Relaxed structures from a DFT study of the reaction Br* + H* → HBr(g) (recombinative desorption) at two bonded surface atoms (Ge-Br and Sn-H) on otherwise H-covered Ge(110)

They can include metastable forms and reference structures, such as a clean host or a free molecule. Learned potentials proposed many of the starting structures, and made any amorphous part.

A slab (BrGe59H23Sn), relaxed in r2SCAN+rVV10 with the first 24 atoms held:
84
Lattice="12.0007 0 0 0 11.3144 0 0 0 25" pbc="T T F"
H 0 0.889 6
H 4 0.889 6
H 8.001 0.889 6
H 2 3.354 6
H 6 3.354 6
H 10.001 3.354 6
H 0 6.546 6
H 4 6.546 6
H 8.001 6.546 6
H 2 9.011 6
H 6 9.011 6
H 10.001 9.011 6
Ge 0 0 7.257
Ge 4 0 7.257
Ge 8.001 0 7.257
Ge 2 4.243 7.257
Ge 6 4.243 7.257
Ge 10.001 4.243 7.257
Ge 0 5.657 7.257
Ge 4 5.657 7.257
Ge 8.001 5.657 7.257
Ge 2 9.9 7.257
Ge 6 9.9 7.257
Ge 10.001 9.9 7.257
Ge 0.002 1.417 9.234
Ge 3.998 1.414 9.238
Ge 8 1.422 9.23
Ge 2.002 2.832 9.241
Ge 5.997 2.829 9.236
Ge 10.002 2.83 9.235
Ge 0.004 7.071 9.24
Ge 3.999 7.071 9.242
Ge 7.998 7.071 9.233
Ge 2.001 8.485 9.239
Ge 6.001 8.482 9.236
Ge 9.999 8.476 9.23
Ge 8.002 0.005 11.214
Ge 2.001 4.24 11.244
Ge 5.999 4.246 11.227
Ge 10.002 4.255 11.22
Ge 0.003 5.662 11.24
Ge 4.001 5.661 11.245
Ge 7.998 5.664 11.228
Ge 1.999 9.891 11.237
Ge 6.006 9.899 11.224
Ge 9.991 9.895 11.212
Ge 4.004 11.303 11.222
Ge 11.992 11.299 11.211
Ge 4.008 1.386 13.219
Ge 8.015 1.428 13.197
Ge 11.98 1.396 13.194
Ge 1.994 2.771 13.2
Ge 5.999 2.817 13.206
Ge 10.007 2.846 13.208
Ge 4.013 7.105 13.235
Ge 7.999 7.08 13.22
Ge 11.988 7.085 13.231
Ge 6.016 8.513 13.236
Ge 9.993 8.502 13.215
Ge 1.993 8.494 13.251
Ge 8.015 0.026 15.174
Ge 11.994 0 15.183
Ge 6.05 4.234 15.187
Ge 9.967 4.264 15.188
Ge 4.087 5.64 15.191
Ge 7.997 5.654 15.191
Ge 1.99 9.932 15.219
Ge 6.033 9.947 15.208
Ge 9.996 9.934 15.186
Ge 4.008 11.293 15.211
Ge 11.881 5.735 15.254
Sn 1.952 4.194 15.391
H 4.007 0.905 16.442
H 8.03 0.932 16.419
H 11.977 0.92 16.418
H 9.976 3.367 16.439
H 9.98 9.039 16.439
H 6.022 3.356 16.451
H 7.993 6.536 16.451
H 11.773 6.67 16.47
H 1.946 9.046 16.472
H 6.107 9.07 16.463
H 1.987 3.207 16.798
Br 4.199 6.939 17.163

A slab (Ge59H22Sn), relaxed in r2SCAN+rVV10 with the first 24 atoms held:
82
Lattice="12.0007 0 0 0 11.3144 0 0 0 25" pbc="T T F"
H 0 0.889 6
H 4 0.889 6
H 8.001 0.889 6
H 2 3.354 6
H 6 3.354 6
H 10.001 3.354 6
H 0 6.546 6
H 4 6.546 6
H 8.001 6.546 6
H 2 9.011 6
H 6 9.011 6
H 10.001 9.011 6
Ge 0 0 7.257
Ge 4 0 7.257
Ge 8.001 0 7.257
Ge 2 4.243 7.257
Ge 6 4.243 7.257
Ge 10.001 4.243 7.257
Ge 0 5.657 7.257
Ge 4 5.657 7.257
Ge 8.001 5.657 7.257
Ge 2 9.9 7.257
Ge 6 9.9 7.257
Ge 10.001 9.9 7.257
Ge 4.005 1.415 9.234
Ge 7.99 1.416 9.238
Ge 11.998 1.415 9.235
Ge 1.999 2.819 9.228
Ge 5.998 2.836 9.238
Ge 9.997 2.826 9.238
Ge 0.002 7.076 9.234
Ge 4.001 7.072 9.248
Ge 8.003 7.072 9.235
Ge 2.004 8.485 9.237
Ge 6.004 8.481 9.235
Ge 10 8.488 9.237
Ge 0.01 0.002 11.228
Ge 7.987 0.013 11.24
Ge 6.001 4.246 11.232
Ge 9.998 4.25 11.223
Ge 2.008 4.251 11.211
Ge 0 5.662 11.229
Ge 7.998 5.666 11.23
Ge 2.011 9.898 11.229
Ge 5.998 9.875 11.237
Ge 9.993 9.924 11.215
Ge 4.015 11.305 11.218
Ge 4.005 5.666 11.261
Ge 0 1.418 13.222
Ge 4.043 1.402 13.204
Ge 7.994 1.441 13.231
Ge 2.033 2.787 13.201
Ge 10.012 2.838 13.214
Ge 6.002 2.874 13.249
Ge 8 7.069 13.232
Ge 11.973 7.125 13.189
Ge 2.01 8.484 13.224
Ge 5.978 8.458 13.243
Ge 9.968 8.522 13.204
Ge 3.962 6.995 13.334
Sn 2.281 4.652 15.022
Ge 7.994 0 15.193
Ge 5.968 4.337 15.209
Ge 10.021 4.265 15.181
Ge 8.023 5.624 15.19
Ge 11.936 5.745 15.208
Ge 1.999 9.92 15.192
Ge 6.003 9.913 15.202
Ge 9.993 9.932 15.19
Ge 0.001 11.304 15.192
Ge 4.004 11.299 15.184
Ge 4.306 6.11 15.738
H 0.006 0.902 16.435
H 3.994 0.91 16.419
H 6.081 3.39 16.426
H 10.055 3.38 16.44
H 8.057 6.54 16.43
H 11.848 6.704 16.411
H 2 9.03 16.449
H 9.993 9.026 16.435
H 7.985 0.884 16.454
H 6.016 9.043 16.471

A slab (Ge59H22Sn), relaxed in r2SCAN+rVV10 with the first 24 atoms held:
82
Lattice="12.0007 0 0 0 11.3144 0 0 0 25" pbc="T T F"
H 0 0.889 6
H 4 0.889 6
H 8.001 0.889 6
H 2 3.354 6
H 6 3.354 6
H 10.001 3.354 6
H 0 6.546 6
H 4 6.546 6
H 8.001 6.546 6
H 2 9.011 6
H 6 9.011 6
H 10.001 9.011 6
Ge 0 0 7.257
Ge 4 0 7.257
Ge 8.001 0 7.257
Ge 2 4.243 7.257
Ge 6 4.243 7.257
Ge 10.001 4.243 7.257
Ge 0 5.657 7.257
Ge 4 5.657 7.257
Ge 8.001 5.657 7.257
Ge 2 9.9 7.257
Ge 6 9.9 7.257
Ge 10.001 9.9 7.257
Ge 3.995 1.415 9.235
Ge 8 1.411 9.237
Ge 11.999 1.416 9.239
Ge 1.997 2.829 9.247
Ge 5.998 2.821 9.227
Ge 9.999 2.826 9.237
Ge 0.002 7.063 9.243
Ge 4.001 7.084 9.226
Ge 8.007 7.075 9.236
Ge 1.993 8.486 9.236
Ge 6.005 8.484 9.233
Ge 10.012 8.488 9.241
Ge 0.009 0.028 11.248
Ge 6.002 4.236 11.215
Ge 10.002 4.235 11.23
Ge 3.995 5.644 11.201
Ge -0.001 5.653 11.241
Ge 8.003 5.652 11.22
Ge 1.986 9.896 11.231
Ge 5.988 9.892 11.227
Ge 10.009 9.903 11.238
Ge 3.989 11.306 11.219
Ge 7.999 11.3 11.222
Ge 1.999 4.236 11.26
Ge 4.001 1.402 13.211
Ge 8.031 1.394 13.212
Ge 6.017 2.782 13.176
Ge 10.006 2.839 13.237
Ge 3.967 7.073 13.216
Ge 7.99 7.069 13.207
Ge 1.961 8.477 13.221
Ge 5.993 8.47 13.22
Ge 10.001 8.477 13.223
Ge 0.037 1.462 13.251
Ge 2.073 2.904 13.323
Ge 11.98 7.036 13.252
Ge 3.796 5.324 14.898
Ge 5.947 4.247 15.131
Ge 9.945 4.288 15.194
Ge 7.937 5.639 15.168
Ge 1.998 9.912 15.189
Ge 6 9.903 15.187
Ge 10.004 9.913 15.189
Ge 0.002 11.305 15.198
Ge 4.004 11.288 15.184
Ge 8.001 11.288 15.188
Ge 11.959 5.65 15.259
Sn 1.862 3.89 15.926
H 4.008 0.871 16.436
H 7.988 0.875 16.438
H 5.91 3.343 16.379
H 9.916 3.37 16.433
H 7.899 6.523 16.428
H 11.715 6.649 16.415
H 2.005 9.006 16.436
H 5.999 8.999 16.436
H 10.013 9.028 16.45
H 11.995 0.858 16.471
